Relaxed structures: Pnnm CrB4(001) on Fm-3m Au(111)

4 cells of CrB4(001) on 13 of Au(111), with [210] along [3-41]; the film is strained by −3.5% and −3.9% in the plane and +2.6% along its normal. The learned potential PET-MAD placed the film on the substrate, for up to three pairs of terminations. DFT then relaxed up to 6 Å on each side of the interface, with the rest of the substrate held and the rest of the film rigid, and the same atoms of each slab alone.

The interface (65 Au, 112 B and 28 Cr atoms), relaxed in r2SCAN+rVV10:
205
Lattice="-2.9074 10.0714 0 -7.2684 -7.5535 0 0 0 33.6" pbc="T T F"
Au -7.267 -5.878 6.661
Au -5.813 -3.36 6.661
Au -7.267 -0.842 6.661
Au -4.359 -0.842 6.661
Au -1.452 -0.842 6.661
Au -8.721 1.676 6.661
Au -5.813 1.676 6.661
Au -2.906 1.676 6.661
Au -7.267 4.194 6.661
Au -4.359 4.194 6.661
Au -1.452 4.194 6.661
Au -5.813 6.711 6.661
Au -2.906 6.711 6.661
Au -5.814 -5.04 9.089
Au -7.268 -2.522 9.089
Au -4.361 -2.522 9.089
Au -8.722 -0.004 9.089
Au -5.814 -0.004 9.089
Au -2.907 -0.004 9.089
Au -7.268 2.514 9.089
Au -4.361 2.514 9.089
Au -1.454 2.514 9.089
Au -5.814 5.032 9.089
Au -2.907 5.032 9.089
Au -4.361 7.549 9.089
Au -2.907 10.067 9.089
Au -7.268 -4.196 11.46
Au -4.361 -4.196 11.46
Au -8.722 -1.679 11.46
Au -5.815 -1.679 11.46
Au -2.907 -1.679 11.46
Au -7.268 0.839 11.46
Au -4.361 0.839 11.46
Au -1.454 0.839 11.46
Au -8.722 3.357 11.46
Au -5.815 3.357 11.46
Au -2.907 3.357 11.46
Au -4.361 5.875 11.46
Au -2.907 8.393 11.46
Au -7.35 -5.938 13.799
Au -5.789 -3.37 13.811
Au -4.317 -0.861 13.842
Au -1.493 -0.915 13.808
Au -5.806 1.76 13.837
Au -7.354 4.147 13.829
Au -1.384 4.209 13.812
Au -4.309 4.273 13.812
Au -5.841 6.647 13.783
Au -2.818 6.738 13.795
Au -7.215 -0.779 13.891
Au -2.933 1.65 13.871
Au -8.679 1.65 13.972
Au -0.216 -0.162 16.119
Au -5.569 0.203 16.111
Au -4.368 7.261 16.124
Au -6.079 -5.157 16.152
Au -6.922 -2.436 16.183
Au -1.506 2.606 16.225
Au -4.306 2.883 16.162
Au -6.081 4.969 16.161
Au -2.599 5.196 16.168
Au -4.215 -2.442 16.252
Au -8.698 0.103 16.637
Au -7.212 2.481 16.646
Au -2.872 0.11 16.692
B -6.747 -5.802 18.286
B -3.173 -1.984 18.314
B -6.301 -1.722 18.286
B -2.609 2.007 18.312
B -3.989 -3.415 18.415
Cr -8.211 -2.168 18.398
B -7.367 -0.287 18.445
B -5.471 -0.291 18.402
B -0.312 0.325 18.397
B -6.491 1.15 18.372
B -9.466 1.401 18.373
Cr -4.553 1.559 18.385
B -8.586 2.835 18.446
B -3.672 3.437 18.386
B -1.793 3.445 18.409
Cr -7.746 4.718 18.401
B -2.829 4.871 18.357
B -5.859 5.234 18.357
B -5.018 6.667 18.39
Cr -4.141 8.549 18.381
B -6.469 -4.738 19.693
B -5.09 -3.799 19.725
B -7.963 -3.723 19.724
B -6.583 -2.782 19.695
B -2.844 -0.952 19.728
B -2.94 0.985 19.734
B -6.189 4.146 19.736
B -2.498 5.957 19.736
Cr -4.72 -1.866 19.787
B -8.384 -0.668 19.804
B -1.441 -0.025 19.752
B -4.341 0.057 19.752
Cr -1.063 1.898 19.788
B -6.111 2.177 19.767
B -4.728 3.107 19.756
B -7.573 3.219 19.807
Cr -4.344 5.053 19.798
B -3.959 6.997 19.755
B -2.579 7.928 19.763
Cr -7.98 1.276 19.868
B -6.803 -5.773 21.193
B -4.067 -3.427 21.202
Cr -8.161 -2.194 21.212
B -3.175 -2.001 21.192
B -6.247 -1.749 21.195
B -7.329 -0.295 21.225
B -5.354 -0.316 21.211
B -0.428 0.349 21.211
B -6.434 1.129 21.22
B -9.524 1.421 21.22
Cr -4.523 1.586 21.215
B -2.607 2.034 21.194
B -8.629 2.846 21.226
B -3.696 3.485 21.203
B -1.715 3.46 21.202
Cr -7.796 4.745 21.212
B -2.807 4.91 21.201
B -5.881 5.194 21.202
B -4.993 6.62 21.203
Cr -4.166 8.518 21.214
B -5.085 -3.806 22.649
B -7.963 -3.714 22.649
B -6.576 -2.765 22.65
Cr -4.709 -1.871 22.649
B -8.356 -0.659 22.649
B -1.451 -0.029 22.649
B -4.329 0.063 22.649
B -2.942 1.011 22.65
Cr -7.98 1.276 22.649
Cr -1.075 1.905 22.649
B -4.722 3.118 22.649
B -7.599 3.21 22.649
B -6.213 4.159 22.65
Cr -4.346 5.053 22.649
B -3.965 6.987 22.649
B -2.578 7.936 22.65
B -6.473 -4.759 22.65
B -2.839 -0.983 22.65
B -6.11 2.165 22.65
B -2.476 5.942 22.65
B -6.814 -5.776 24.099
B -4.065 -3.432 24.096
Cr -8.161 -2.187 24.104
B -3.18 -1.999 24.099
B -6.236 -1.745 24.097
B -7.335 -0.284 24.096
B -5.352 -0.312 24.098
B -0.43 0.345 24.096
B -6.451 1.148 24.099
B -9.507 1.402 24.097
Cr -4.527 1.59 24.104
B -2.602 2.031 24.097
B -8.623 2.835 24.098
B -3.701 3.493 24.096
B -1.718 3.464 24.098
Cr -7.797 4.738 24.104
B -2.817 4.925 24.099
B -5.873 5.179 24.097
B -4.988 6.612 24.098
Cr -4.163 8.514 24.104
B -5.096 -3.814 25.544
B -7.956 -3.706 25.548
Cr -4.708 -1.872 25.538
B -8.367 -0.667 25.544
B -1.462 -0.038 25.544
B -4.321 0.071 25.548
Cr -7.979 1.275 25.538
Cr -1.074 1.905 25.538
B -4.733 3.11 25.544
B -7.592 3.219 25.548
Cr -4.345 5.052 25.538
B -3.958 6.995 25.548
B -6.495 -4.739 25.588
B -6.558 -2.78 25.585
B -2.861 -0.963 25.588
B -2.923 0.996 25.585
B -6.131 2.185 25.588
B -6.194 4.144 25.585
B -2.497 5.961 25.588
B -2.56 7.92 25.585
B -3.976 -3.458 26.835
B -7.246 -0.311 26.835
B -5.438 -0.285 26.849
B -0.341 0.319 26.835
B -8.709 2.863 26.849
B -3.612 3.466 26.835
B -1.804 3.492 26.849
B -5.075 6.639 26.849
B -6.779 -5.843 26.906
Cr -8.162 -2.184 26.865
B -3.145 -2.066 26.906
B -6.272 -1.678 26.902
B -6.415 1.081 26.906
B -9.543 1.469 26.902
Cr -4.528 1.592 26.865
B -2.638 2.099 26.902
Cr -7.799 4.74 26.865
B -2.781 4.858 26.906
B -5.909 5.246 26.902
Cr -4.165 8.516 26.865

The strained slab of Pnnm CrB4(001) alone (112 B and 28 Cr atoms), relaxed in r2SCAN+rVV10:
140
Lattice="-2.9074 10.0714 0 -7.2684 -7.5535 0 0 0 21.6" pbc="T T F"
B -6.757 -5.821 6.507
B -3.123 -2.044 6.507
B -6.287 -1.711 6.505
B -6.393 1.103 6.507
B -9.558 1.437 6.506
B -2.653 2.066 6.505
B -2.759 4.879 6.507
B -5.924 5.213 6.506
B -3.944 -3.464 6.617
Cr -8.158 -2.192 6.614
B -7.214 -0.317 6.618
B -5.466 -0.291 6.617
B -0.309 0.313 6.617
Cr -4.523 1.585 6.614
B -8.737 2.856 6.617
B -3.58 3.46 6.618
B -1.832 3.486 6.617
Cr -7.794 4.732 6.614
B -5.103 6.633 6.617
Cr -4.16 8.509 6.614
B -6.482 -4.723 7.877
B -5.082 -3.825 7.92
B -7.963 -3.707 7.92
B -6.562 -2.808 7.877
Cr -4.705 -1.877 7.883
B -2.848 -0.947 7.877
B -8.353 -0.677 7.92
B -1.448 -0.048 7.92
B -4.329 0.07 7.92
B -2.928 0.969 7.877
Cr -7.976 1.27 7.883
Cr -1.071 1.899 7.883
B -6.119 2.201 7.877
B -4.719 3.099 7.92
B -7.599 3.217 7.92
B -6.199 4.116 7.877
Cr -4.342 5.047 7.883
B -2.485 5.977 7.877
B -3.965 6.994 7.92
B -2.565 7.893 7.877
B -6.808 -5.779 9.356
B -4.055 -3.439 9.363
Cr -8.158 -2.192 9.388
B -3.174 -2.002 9.356
B -6.237 -1.752 9.356
B -7.326 -0.292 9.364
B -5.356 -0.315 9.364
B -0.421 0.338 9.363
B -6.445 1.145 9.356
B -9.507 1.395 9.356
Cr -4.523 1.585 9.388
B -2.602 2.024 9.356
B -8.626 2.832 9.364
B -3.691 3.485 9.364
B -1.721 3.461 9.364
Cr -7.794 4.732 9.388
B -2.81 4.922 9.356
B -5.873 5.172 9.356
B -4.992 6.609 9.364
Cr -4.16 8.509 9.388
B -6.471 -4.765 10.805
B -5.082 -3.812 10.804
B -7.96 -3.719 10.804
B -6.573 -2.771 10.805
Cr -4.706 -1.877 10.805
B -2.836 -0.988 10.805
B -8.353 -0.664 10.804
B -1.448 -0.035 10.804
B -4.326 0.058 10.804
B -2.939 1.006 10.805
Cr -7.977 1.271 10.805
Cr -1.072 1.9 10.805
B -6.107 2.159 10.805
B -4.719 3.112 10.804
B -7.596 3.205 10.804
B -6.21 4.153 10.805
Cr -4.343 5.047 10.805
B -2.473 5.936 10.805
B -3.962 6.982 10.804
B -2.575 7.93 10.805
B -6.811 -5.782 12.254
B -4.062 -3.437 12.251
Cr -8.158 -2.192 12.259
B -3.177 -2.005 12.254
B -6.233 -1.751 12.252
B -7.333 -0.29 12.251
B -5.349 -0.318 12.253
B -0.428 0.34 12.251
B -6.448 1.142 12.254
B -9.504 1.396 12.252
Cr -4.524 1.585 12.259
B -2.599 2.026 12.252
B -8.62 2.829 12.253
B -3.699 3.487 12.251
B -1.715 3.459 12.253
Cr -7.795 4.732 12.259
B -2.814 4.919 12.254
B -5.87 5.173 12.252
B -4.986 6.606 12.253
Cr -4.16 8.509 12.259
B -6.492 -4.745 13.743
B -5.093 -3.82 13.699
B -7.953 -3.711 13.703
B -6.555 -2.786 13.741
Cr -4.705 -1.878 13.693
B -2.858 -0.968 13.743
B -8.364 -0.673 13.699
B -1.459 -0.043 13.699
B -4.319 0.066 13.703
B -2.921 0.991 13.741
Cr -7.976 1.27 13.693
Cr -1.071 1.899 13.693
B -6.129 2.179 13.743
B -4.73 3.104 13.699
B -7.589 3.213 13.703
B -6.191 4.138 13.741
Cr -4.342 5.046 13.693
B -2.494 5.956 13.743
B -3.955 6.99 13.703
B -2.557 7.915 13.741
B -3.973 -3.463 14.991
Cr -8.159 -2.19 15.02
B -7.244 -0.316 14.991
B -5.436 -0.29 15.004
B -0.339 0.313 14.991
Cr -4.525 1.587 15.02
B -8.706 2.857 15.004
B -3.609 3.46 14.991
B -1.801 3.487 15.004
Cr -7.796 4.734 15.02
B -5.072 6.634 15.004
Cr -4.162 8.511 15.02
B -6.776 -5.848 15.061
B -3.142 -2.071 15.061
B -6.269 -1.684 15.057
B -6.413 1.076 15.061
B -9.54 1.464 15.057
B -2.635 2.093 15.057
B -2.779 4.853 15.061
B -5.906 5.241 15.057
